Relaxed structures from a DFT study of Ge at the Σ5 (210)[001] symmetric tilt grain boundary in fcc Cu

They can include metastable forms and reference structures, such as a clean host or a free molecule. Learned potentials proposed many of the starting structures, and made any amorphous part.

A slab (Cu179Ge), relaxed in r2SCAN with the first 30 atoms held:
180
Lattice="10.727 0 0 3.5757 7.9954 0 0 0 36.25" pbc="T T F"
Cu 2.678 0.809 16.051
Cu 6.254 0.809 16.051
Cu 9.829 0.809 16.051
Cu 4.466 4.806 16.051
Cu 8.042 4.806 16.051
Cu 11.617 4.806 16.051
Cu 4.466 2.399 16.594
Cu 8.042 2.399 16.594
Cu 11.617 2.399 16.594
Cu 6.254 6.396 16.594
Cu 9.829 6.396 16.594
Cu 13.405 6.396 16.594
Cu 2.678 3.949 17.728
Cu 6.254 3.949 17.728
Cu 9.829 3.949 17.728
Cu 4.466 7.947 17.728
Cu 8.042 7.947 17.728
Cu 11.617 7.947 17.728
Cu 4.466 2.401 18.861
Cu 8.042 2.401 18.861
Cu 11.617 2.401 18.861
Cu 6.254 6.399 18.861
Cu 9.829 6.399 18.861
Cu 13.405 6.399 18.861
Cu 2.678 0.811 19.405
Cu 6.254 0.811 19.405
Cu 9.829 0.811 19.405
Cu 4.466 4.809 19.405
Cu 8.042 4.809 19.405
Cu 11.617 4.809 19.405
Ge 0.889 1.604 6.42
Cu 4.491 1.628 6.495
Cu 8.009 1.628 6.496
Cu 2.663 5.625 6.484
Cu 6.262 5.61 6.486
Cu 9.831 5.619 6.486
Cu 2.653 3.2 7.138
Cu 9.851 3.195 7.138
Cu 4.468 7.207 7.119
Cu 6.249 3.21 7.174
Cu 8.048 7.193 7.171
Cu 11.603 7.2 7.175
Cu 2.69 0.786 7.913
Cu 6.249 0.786 7.928
Cu 9.815 0.782 7.911
Cu 4.455 4.786 7.897
Cu 8.051 4.771 7.904
Cu 11.614 4.794 7.928
Cu 4.458 2.428 8.77
Cu 8.044 2.421 8.772
Cu 11.616 2.427 8.812
Cu 6.251 6.412 8.758
Cu 9.825 6.409 8.772
Cu 13.406 6.413 8.761
Cu 0.889 0.019 9.54
Cu 4.466 0.014 9.562
Cu 8.038 0.012 9.564
Cu 2.68 4.014 9.558
Cu 6.251 4.015 9.56
Cu 9.826 4.011 9.561
Cu 4.467 5.607 10.344
Cu 2.683 1.606 10.356
Cu 6.253 1.608 10.355
Cu 9.823 1.606 10.357
Cu 8.036 5.601 10.35
Cu 11.618 5.599 10.354
Cu 6.25 7.204 11.149
Cu 4.466 3.207 11.161
Cu 8.038 3.206 11.163
Cu 11.618 3.211 11.182
Cu 9.828 7.2 11.158
Cu 13.408 7.203 11.151
Cu 0.89 0.81 11.943
Cu 4.465 0.81 11.954
Cu 8.04 0.808 11.955
Cu 2.682 4.808 11.952
Cu 6.251 4.808 11.953
Cu 9.825 4.807 11.954
Cu 2.68 2.417 12.761
Cu 6.252 2.415 12.76
Cu 9.826 2.416 12.761
Cu 4.466 6.413 12.755
Cu 8.037 6.415 12.75
Cu 11.619 6.413 12.752
Cu 2.676 0.014 13.564
Cu 6.253 0.015 13.563
Cu 9.832 0.016 13.564
Cu 4.467 4.013 13.568
Cu 8.04 4.016 13.567
Cu 11.617 4.018 13.577
Cu 0.891 1.602 14.322
Cu 4.465 1.599 14.328
Cu 8.041 1.6 14.327
Cu 2.68 5.599 14.325
Cu 6.253 5.599 14.327
Cu 9.827 5.601 14.323
Cu 2.679 3.241 15.165
Cu 6.254 3.24 15.164
Cu 9.828 3.24 15.165
Cu 4.466 7.239 15.163
Cu 8.042 7.237 15.162
Cu 11.618 7.236 15.16
Cu 2.678 3.24 20.294
Cu 6.254 3.241 20.294
Cu 9.829 3.241 20.296
Cu 4.465 7.238 20.294
Cu 8.042 7.239 20.294
Cu 11.616 7.239 20.296
Cu 0.889 1.603 21.134
Cu 4.465 1.603 21.133
Cu 8.041 1.603 21.133
Cu 2.677 5.6 21.132
Cu 6.253 5.601 21.132
Cu 9.829 5.601 21.134
Cu 2.676 0.019 21.884
Cu 6.252 0.02 21.888
Cu 9.828 0.019 21.885
Cu 4.464 4.017 21.885
Cu 8.04 4.017 21.885
Cu 11.616 4.017 21.884
Cu 2.675 2.418 22.704
Cu 6.251 2.419 22.704
Cu 9.827 2.418 22.704
Cu 4.463 6.416 22.703
Cu 8.039 6.416 22.703
Cu 11.615 6.416 22.704
Cu 0.888 0.811 23.509
Cu 4.462 0.811 23.507
Cu 8.039 0.811 23.507
Cu 2.675 4.809 23.507
Cu 6.251 4.809 23.507
Cu 9.827 4.809 23.508
Cu 4.463 3.212 24.292
Cu 8.039 3.212 24.292
Cu 11.614 3.212 24.291
Cu 6.251 7.21 24.292
Cu 9.826 7.209 24.293
Cu 13.403 7.21 24.292
Cu 2.674 1.609 25.104
Cu 6.25 1.608 25.103
Cu 9.827 1.609 25.103
Cu 4.463 5.606 25.103
Cu 8.038 5.606 25.104
Cu 11.614 5.606 25.105
Cu 0.887 0.006 25.906
Cu 4.461 0.006 25.905
Cu 8.038 0.006 25.905
Cu 2.674 4.004 25.905
Cu 6.25 4.003 25.904
Cu 9.825 4.003 25.907
Cu 4.46 2.418 26.694
Cu 8.037 2.418 26.694
Cu 11.612 2.418 26.694
Cu 6.249 6.416 26.694
Cu 9.824 6.416 26.696
Cu 13.4 6.416 26.695
Cu 2.672 0.823 27.49
Cu 6.248 0.823 27.489
Cu 9.824 0.823 27.49
Cu 4.461 4.82 27.49
Cu 8.036 4.821 27.491
Cu 11.612 4.82 27.491
Cu 2.672 3.188 28.345
Cu 6.248 3.188 28.344
Cu 9.824 3.188 28.346
Cu 4.46 7.186 28.345
Cu 8.035 7.186 28.344
Cu 11.612 7.186 28.344
Cu 0.885 1.607 29.09
Cu 4.46 1.607 29.089
Cu 8.036 1.607 29.089
Cu 2.672 5.604 29.089
Cu 6.248 5.605 29.09
Cu 9.823 5.604 29.091
Cu 2.672 0.026 29.769
Cu 6.248 0.026 29.767
Cu 9.824 0.026 29.768
Cu 4.46 4.023 29.767
Cu 8.036 4.023 29.768
Cu 11.611 4.023 29.769

A slab (Cu180Ge), relaxed in r2SCAN with the first 30 atoms held:
181
Lattice="10.727 0 0 3.5757 7.9954 0 0 0 36.25" pbc="T T F"
Cu 2.678 0.809 16.051
Cu 6.254 0.809 16.051
Cu 9.829 0.809 16.051
Cu 4.466 4.806 16.051
Cu 8.042 4.806 16.051
Cu 11.617 4.806 16.051
Cu 4.466 2.399 16.594
Cu 8.042 2.399 16.594
Cu 11.617 2.399 16.594
Cu 6.254 6.396 16.594
Cu 9.829 6.396 16.594
Cu 13.405 6.396 16.594
Cu 2.678 3.949 17.728
Cu 6.254 3.949 17.728
Cu 9.829 3.949 17.728
Cu 4.466 7.947 17.728
Cu 8.042 7.947 17.728
Cu 11.617 7.947 17.728
Cu 4.466 2.401 18.861
Cu 8.042 2.401 18.861
Cu 11.617 2.401 18.861
Cu 6.254 6.399 18.861
Cu 9.829 6.399 18.861
Cu 13.405 6.399 18.861
Cu 2.678 0.811 19.405
Cu 6.254 0.811 19.405
Cu 9.829 0.811 19.405
Cu 4.466 4.809 19.405
Cu 8.042 4.809 19.405
Cu 11.617 4.809 19.405
Cu 0.888 1.623 6.491
Cu 4.464 1.623 6.488
Cu 8.039 1.623 6.489
Cu 2.675 5.621 6.49
Cu 6.252 5.62 6.49
Cu 9.827 5.621 6.491
Cu 2.676 3.205 7.163
Cu 6.251 3.204 7.163
Cu 9.827 3.204 7.164
Cu 4.464 7.202 7.163
Cu 8.04 7.203 7.164
Cu 11.614 7.202 7.164
Cu 2.676 0.789 7.912
Cu 6.251 0.789 7.911
Cu 9.827 0.789 7.912
Cu 4.464 4.787 7.911
Cu 8.039 4.786 7.913
Cu 11.615 4.787 7.913
Cu 4.464 2.423 8.766
Cu 8.039 2.422 8.767
Cu 11.615 2.423 8.767
Cu 6.252 6.42 8.767
Cu 9.827 6.421 8.768
Cu 13.403 6.421 8.767
Cu 0.889 0.018 9.559
Cu 4.464 0.019 9.561
Cu 8.039 0.018 9.561
Cu 2.677 4.016 9.559
Cu 6.252 4.015 9.56
Cu 9.828 4.016 9.56
Cu 6.252 1.607 10.349
Cu 2.678 1.607 10.35
Cu 9.828 1.607 10.35
Cu 4.465 5.605 10.35
Cu 8.04 5.605 10.351
Cu 11.616 5.605 10.351
Cu 4.465 3.207 11.157
Cu 8.041 3.207 11.157
Cu 11.617 3.206 11.157
Cu 6.253 7.204 11.158
Cu 9.829 7.204 11.158
Cu 13.405 7.205 11.157
Cu 0.89 0.812 11.952
Cu 4.465 0.812 11.954
Cu 8.04 0.812 11.953
Cu 2.678 4.809 11.952
Cu 6.253 4.809 11.952
Cu 9.829 4.81 11.953
Cu 2.678 2.417 12.757
Cu 6.252 2.417 12.755
Cu 9.828 2.417 12.757
Cu 4.465 6.415 12.758
Cu 8.04 6.415 12.757
Cu 11.616 6.415 12.756
Cu 2.677 0.018 13.565
Cu 6.253 0.018 13.565
Cu 9.828 0.018 13.563
Cu 4.465 4.015 13.564
Cu 8.041 4.015 13.563
Cu 11.616 4.015 13.564
Cu 0.889 1.602 14.326
Cu 4.466 1.602 14.329
Cu 8.04 1.602 14.327
Cu 2.677 5.599 14.326
Cu 6.253 5.599 14.327
Cu 9.829 5.6 14.327
Cu 2.678 3.241 15.162
Cu 6.255 3.241 15.162
Cu 9.829 3.241 15.162
Cu 4.466 7.239 15.162
Cu 8.042 7.239 15.163
Cu 11.617 7.238 15.162
Cu 2.679 3.241 20.292
Cu 6.253 3.243 20.289
Cu 9.829 3.241 20.292
Cu 4.466 7.239 20.293
Cu 8.042 7.241 20.291
Cu 11.616 7.238 20.294
Cu 0.89 1.6 21.131
Cu 4.466 1.602 21.133
Cu 8.04 1.601 21.132
Cu 2.677 5.599 21.132
Cu 6.255 5.599 21.135
Cu 9.828 5.6 21.131
Cu 2.678 0.016 21.888
Cu 6.252 0.018 21.895
Cu 9.827 0.015 21.885
Cu 4.465 4.018 21.887
Cu 8.041 4.015 21.886
Cu 11.616 4.016 21.883
Cu 2.676 2.418 22.699
Cu 6.252 2.419 22.695
Cu 9.828 2.415 22.697
Cu 4.465 6.414 22.7
Cu 8.044 6.415 22.701
Cu 11.611 6.413 22.703
Cu 0.887 0.808 23.505
Cu 4.462 0.808 23.51
Cu 8.04 0.81 23.508
Cu 2.673 4.809 23.51
Cu 6.254 4.806 23.512
Cu 9.827 4.807 23.506
Cu 4.461 3.209 24.289
Cu 8.043 3.209 24.291
Cu 11.612 3.209 24.287
Cu 6.253 7.202 24.293
Cu 9.826 7.207 24.308
Cu 13.4 7.205 24.289
Cu 2.672 1.607 25.097
Cu 6.252 1.608 25.093
Cu 9.827 1.606 25.098
Cu 4.461 5.604 25.1
Cu 8.042 5.605 25.106
Cu 11.611 5.607 25.11
Cu 0.887 -0.001 25.894
Cu 8.043 0.002 25.909
Cu 2.666 4.003 25.898
Cu 6.255 3.999 25.897
Cu 9.829 4.005 25.902
Cu 8.032 7.994 25.91
Cu 4.454 2.409 26.692
Cu 8.047 2.413 26.695
Cu 11.611 2.418 26.686
Cu 6.254 6.402 26.703
Cu 9.826 6.414 26.717
Cu 13.395 6.415 26.697
Cu 2.665 0.815 27.481
Cu 6.25 0.814 27.471
Cu 9.83 0.825 27.486
Cu 4.451 4.81 27.479
Cu 8.053 4.823 27.498
Cu 11.606 4.825 27.5
Cu 2.671 3.188 28.337
Cu 6.25 3.215 28.263
Cu 9.826 3.214 28.348
Cu 4.461 7.172 28.316
Cu 8.029 7.182 28.37
Cu 11.618 7.187 28.372
Cu 0.88 1.62 29.074
Cu 4.407 1.582 29.11
Cu 8.095 1.59 29.116
Cu 2.694 5.586 29.086
Cu 6.236 5.593 29.098
Cu 9.814 5.62 29.161
Cu 2.61 0.01 29.771
Cu 9.885 0.002 29.772
Cu 4.478 3.986 29.794
Cu 8.009 3.996 29.802
Cu 11.623 4.026 29.773
Ge 6.246 0.003 29.932
Cu 6.247 2.376 30.504
